Relaxed structures: Fm-3m Au(111) on P-31m CdAs2O6(10-10)

10 cells of Au(111) on 3 of CdAs2O6(10-10), with [1-21] along [0001]; the film is strained by +0.0% and −3.1% in the plane and +2.2% along its normal. The learned potential PET-MAD placed the film on the substrate, for up to three pairs of terminations. DFT then relaxed up to 6 Å on each side of the interface, with the rest of the substrate held and the rest of the film rigid, and the same atoms of each slab alone.

The interface (As30Au50Cd15O90), relaxed in r2SCAN+rVV10:
185
Lattice="0 4.8772 0 -14.5326 0 0 0 0 48" pbc="T T F"
O -10.933 1.444 7.409
O -6.089 1.444 7.409
O -1.245 1.444 7.409
O -13.274 3.412 7.391
O -8.429 3.412 7.391
O -3.585 3.412 7.391
As -12.107 2.431 8.011
As -7.263 2.431 8.011
As -2.419 2.431 8.011
Cd -9.69 0 9.013
Cd -4.846 0 9.013
Cd -0.002 0 9.013
O -12.812 1.437 9.337
O -7.968 1.437 9.337
O -3.124 1.437 9.337
O -11.411 3.436 9.336
O -6.566 3.436 9.336
O -1.722 3.436 9.336
As -12.111 2.437 10.745
As -7.266 2.437 10.745
As -2.422 2.437 10.745
O -10.606 1.403 10.857
O -5.762 1.403 10.857
O -0.917 1.403 10.857
O -13.616 3.471 10.856
O -8.772 3.471 10.856
O -3.928 3.471 10.856
O -13.019 1.42 11.944
O -8.175 1.42 11.944
O -3.33 1.42 11.944
O -11.201 3.456 11.941
O -6.357 3.456 11.941
O -1.513 3.456 11.941
As -9.689 2.437 12.081
As -4.844 2.437 12.081
As 0 2.437 12.081
Cd -12.111 0 13.483
Cd -7.266 0 13.483
Cd -2.422 0 13.483
O -10.291 1.415 13.483
O -5.447 1.415 13.483
O -0.602 1.415 13.483
O -13.93 3.462 13.483
O -9.086 3.462 13.483
O -4.242 3.462 13.483
As -9.688 2.439 14.882
As -4.844 2.439 14.882
As 0 2.439 14.882
O -13.02 1.415 15.059
O -8.176 1.415 15.059
O -3.332 1.415 15.059
O -11.201 3.462 15.059
O -6.356 3.462 15.059
O -1.512 3.462 15.059
O -10.598 1.415 16.102
O -5.754 1.415 16.102
O -0.91 1.415 16.102
O -13.623 3.462 16.102
O -8.778 3.462 16.102
O -3.934 3.462 16.102
As -12.111 2.439 16.28
As -7.266 2.439 16.28
As -2.422 2.439 16.28
Cd -9.688 0 17.678
Cd -4.844 0 17.678
Cd 0 0 17.678
O -12.713 1.415 17.678
O -7.869 1.415 17.678
O -3.025 1.415 17.678
O -11.508 3.462 17.678
O -6.664 3.462 17.678
O -1.82 3.462 17.678
As -12.111 2.439 19.077
As -7.266 2.439 19.077
As -2.422 2.439 19.077
O -10.598 1.415 19.254
O -5.754 1.415 19.254
O -0.91 1.415 19.254
O -13.623 3.462 19.254
O -8.778 3.462 19.254
O -3.934 3.462 19.254
O -13.02 1.415 20.298
O -8.176 1.415 20.298
O -3.332 1.415 20.298
O -11.201 3.462 20.298
O -6.356 3.462 20.298
O -1.512 3.462 20.298
As -9.688 2.439 20.475
As -4.844 2.439 20.475
As 0 2.439 20.475
Cd -12.111 0 21.874
Cd -7.266 0 21.874
Cd -2.422 0 21.874
O -10.291 1.415 21.874
O -5.447 1.415 21.874
O -0.602 1.415 21.874
O -13.93 3.462 21.874
O -9.086 3.462 21.874
O -4.242 3.462 21.874
As -4.851 2.435 23.267
As -14.527 2.451 23.27
As -9.696 2.45 23.271
O -3.341 1.414 23.441
O -11.198 3.484 23.433
O -6.355 3.465 23.423
O -1.519 3.457 23.413
O -13.011 1.436 23.461
O -8.189 1.417 23.473
O -0.925 1.42 24.512
O -13.638 3.518 24.476
O -8.768 3.506 24.466
O -3.929 3.485 24.474
O -5.762 1.439 24.554
O -10.616 1.472 24.559
As -7.262 2.47 24.64
As -2.424 2.455 24.612
As -12.135 2.504 24.65
O -1.763 3.473 26.027
O -11.492 3.592 26.037
O -6.626 3.567 26.043
Cd -9.641 0.014 26.082
O -3.124 1.468 26.055
O -12.822 1.585 26.117
O -7.981 1.565 26.106
Cd -4.709 4.757 26.23
Cd -0.113 0.18 26.312
As -2.445 2.494 27.372
As -7.468 2.723 27.388
As -12.344 2.771 27.389
O -8.718 3.733 27.804
O -13.591 3.778 27.813
O -3.654 3.493 27.936
O -1.238 1.535 27.99
O -6.406 1.912 28.336
O -11.334 1.982 28.402
Au -3.681 2.073 30.695
Au -0.802 2.087 30.682
Au -13.887 4.518 30.691
Au -8.07 4.532 30.727
Au -5.133 4.528 30.716
Au -2.244 4.519 30.683
Au -12.449 2.071 30.777
Au -9.501 2.087 30.75
Au -6.59 2.095 30.771
Au -10.964 4.519 30.769
Au -13.897 1.344 33.149
Au -0.811 3.782 33.145
Au -8.056 1.349 33.165
Au -5.146 1.349 33.159
Au -2.254 1.345 33.153
Au -10.977 1.354 33.178
Au -12.442 3.79 33.162
Au -9.518 3.787 33.175
Au -6.601 3.788 33.15
Au -3.699 3.785 33.159
Au -12.428 0.589 35.556
Au -9.521 0.589 35.556
Au -6.615 0.589 35.556
Au -3.708 0.589 35.556
Au -0.802 0.589 35.556
Au -13.881 3.027 35.556
Au -10.975 3.027 35.556
Au -8.068 3.027 35.556
Au -5.162 3.027 35.556
Au -2.255 3.027 35.556
Au -12.428 2.211 37.985
Au -9.521 2.211 37.985
Au -6.615 2.211 37.985
Au -3.708 2.211 37.985
Au -0.802 2.211 37.985
Au -13.881 4.65 37.985
Au -10.975 4.65 37.985
Au -8.068 4.65 37.985
Au -5.162 4.65 37.985
Au -2.255 4.65 37.985
Au -13.88 1.404 40.476
Au -10.974 1.404 40.476
Au -8.067 1.404 40.476
Au -5.161 1.404 40.476
Au -2.254 1.404 40.476
Au -12.427 3.843 40.476
Au -9.521 3.843 40.476
Au -6.614 3.843 40.476
Au -3.708 3.843 40.476
Au -0.801 3.843 40.476

The strained slab of Fm-3m Au(111) alone (Au50), relaxed in r2SCAN+rVV10:
50
Lattice="0 4.8772 0 -14.5326 0 0 0 0 23.04" pbc="T T F"
Au -12.499 2.22 6.656
Au -9.592 2.22 6.656
Au -6.686 2.22 6.656
Au -3.779 2.22 6.656
Au -0.873 2.22 6.656
Au -13.952 4.659 6.656
Au -11.046 4.659 6.656
Au -8.139 4.659 6.656
Au -5.232 4.659 6.656
Au -2.326 4.659 6.656
Au -13.953 1.421 9.116
Au -11.047 1.421 9.116
Au -8.14 1.421 9.116
Au -5.234 1.421 9.116
Au -2.327 1.421 9.116
Au -12.5 3.86 9.116
Au -9.594 3.86 9.116
Au -6.687 3.86 9.116
Au -3.781 3.86 9.116
Au -0.874 3.86 9.116
Au -12.501 0.616 11.52
Au -9.594 0.616 11.52
Au -6.688 0.616 11.52
Au -3.781 0.616 11.52
Au -0.875 0.616 11.52
Au -13.954 3.055 11.52
Au -11.048 3.055 11.52
Au -8.141 3.055 11.52
Au -5.234 3.055 11.52
Au -2.328 3.055 11.52
Au -12.501 2.239 13.949
Au -9.594 2.239 13.949
Au -6.688 2.239 13.949
Au -3.781 2.239 13.949
Au -0.875 2.239 13.949
Au -13.954 4.677 13.949
Au -11.048 4.677 13.949
Au -8.141 4.677 13.949
Au -5.234 4.677 13.949
Au -2.328 4.677 13.949
Au -13.953 1.432 16.44
Au -11.047 1.432 16.44
Au -8.14 1.432 16.44
Au -5.234 1.432 16.44
Au -2.327 1.432 16.44
Au -12.5 3.87 16.44
Au -9.594 3.87 16.44
Au -6.687 3.87 16.44
Au -3.78 3.87 16.44
Au -0.874 3.87 16.44
